Relaxed crystal structures

TaS2 (P63/mmc), relaxed in PBE:
{"group": "P6_3/mmc", "cell": {"a": 3.34, "c": 14.014}, "sites": [["Ta", "2b", 0, 0, 0.25], ["S", "4f", "1/3", "2/3", 0.1385]]}

Ta2CS2 (R-3m), relaxed in PBE:
{"group": "R-3m", "cell": {"a": 3.229, "c": 29.834}, "sites": [["C", "3a", 0, 0, 0], ["Ta", "6c", 0, 0, 0.3748], ["S", "6c", 0, 0, 0.0971]]}

Ta2CS2 (P-3m1), relaxed in PBE:
{"group": "P-3m1", "cell": {"a": 3.287, "c": 9.575}, "sites": [["C", "1a", 0, 0, 0], ["Ta", "2d", "1/3", "2/3", 0.1239], ["S", "2d", "2/3", "1/3", 0.2934]]}

TaNbS (P4/nmm), relaxed in PBE:
{"group": "P4/nmm", "origin": 2, "cell": {"a": 3.338, "c": 9.39}, "sites": [["Ta", "2c", 0.25, 0.25, 0.0834], ["Nb", "2c", 0.25, 0.25, 0.7311], ["S", "2c", 0.25, 0.25, 0.3693]]}

Ta2S (P4/nmm), relaxed in PBE:
{"group": "P4/nmm", "origin": 2, "cell": {"a": 3.334, "c": 9.608}, "sites": [["Ta", "2c", 0.25, 0.25, 0.0801], ["Ta", "2c", 0.25, 0.25, 0.7428], ["S", "2c", 0.25, 0.25, 0.3613]]}

TaWS (P4/nmm), relaxed in PBE:
{"group": "P4/nmm", "origin": 2, "cell": {"a": 3.28, "c": 9.895}, "sites": [["W", "2c", 0.25, 0.25, 0.0734], ["Ta", "2c", 0.25, 0.25, 0.7605], ["S", "2c", 0.25, 0.25, 0.3452]]}

Ta5C3S4 (P3m1), relaxed in PBE:
{"group": "P3m1", "cell": {"a": 3.249, "c": 21.563}, "sites": [["C", "1a", 0, 0, 0], ["Ta", "1b", "1/3", "2/3", 0.0611], ["C", "1c", "2/3", "1/3", 0.118], ["Ta", "1a", 0, 0, 0.1738], ["S", "1b", "1/3", "2/3", 0.2494], ["Ta", "1c", "2/3", "1/3", 0.9389], ["C", "1b", "1/3", "2/3", 0.882], ["Ta", "1a", 0, 0, 0.8262], ["S", "1c", "2/3", "1/3", 0.7506], ["S", "1a", 0, 0, 0.4263], ["Ta", "1b", "1/3", "2/3", 0.5001], ["S", "1a", 0, 0, 0.5739]]}

Ta5C2S4 (P3m1), relaxed in PBE:
{"group": "P3m1", "cell": {"a": 3.247, "c": 21.45}, "sites": [["Ta", "1b", "1/3", "2/3", 0.056], ["C", "1a", 0, 0, 0.1104], ["Ta", "1c", "2/3", "1/3", 0.168], ["S", "1b", "1/3", "2/3", 0.2433], ["Ta", "1c", "2/3", "1/3", 0.9413], ["C", "1a", 0, 0, 0.8868], ["Ta", "1b", "1/3", "2/3", 0.8293], ["S", "1c", "2/3", "1/3", 0.754], ["S", "1a", 0, 0, 0.4221], ["Ta", "1b", "1/3", "2/3", 0.4963], ["S", "1a", 0, 0, 0.5705]]}

Ta3C2S2 (P-6m2), no spin, relaxed in PBE:
{"group": "P-6m2", "cell": {"a": 3.238, "c": 12.691}, "sites": [["Ta", "1a", 0, 0, 0], ["C", "2h", "1/3", "2/3", 0.1038], ["Ta", "2i", "2/3", "1/3", 0.1962], ["S", "2g", 0, 0, 0.3249]]}

Ta5C3S4 (P3m1), relaxed in PBE:
{"group": "P3m1", "cell": {"a": 3.26, "c": 21.875}, "sites": [["Ta", "1a", 0, 0, 0], ["C", "1b", "1/3", "2/3", 0.06], ["Ta", "1c", "2/3", "1/3", 0.113], ["S", "1a", 0, 0, 0.1872], ["C", "1b", "1/3", "2/3", 0.94], ["Ta", "1c", "2/3", "1/3", 0.887], ["S", "1a", 0, 0, 0.8128], ["C", "1a", 0, 0, 0.5009], ["Ta", "1b", "1/3", "2/3", 0.5554], ["S", "1c", "2/3", "1/3", 0.6301], ["Ta", "1c", "2/3", "1/3", 0.4464], ["S", "1b", "1/3", "2/3", 0.3717]]}

Ta3C2S2 (P-3m1), no spin, relaxed in PBE:
{"group": "P-3m1", "cell": {"a": 3.267, "c": 12.522}, "sites": [["Ta", "1a", 0, 0, 0], ["C", "2d", "1/3", "2/3", 0.1025], ["Ta", "2d", "2/3", "1/3", 0.1936], ["S", "2c", 0, 0, 0.3242]]}
